Relaxed structures from a DFT study of the gas-phase ligand exchange TaCl5 + BH3 → TaHCl4 + BH2Cl

They can include metastable forms and fragments. Learned potentials proposed many of the starting structures.

An intermediate (1 B, 5 Cl, 3 H and 1 Ta atoms, singlet), relaxed in ωB97X-D3(BJ):
10
pbc="F F F"
Ta -0.693 -0.014 0.828
Cl -1.576 -1.775 -0.358
Cl 1.5 -1.034 0.351
Cl 0.503 1.853 1.442
Cl -2.563 1.223 0.493
Cl -0.86 -0.938 2.884
B 1.061 0.006 -1.237
H 1.833 0.912 -1.31
H 0.876 -0.754 -2.138
H -0.081 0.521 -0.955
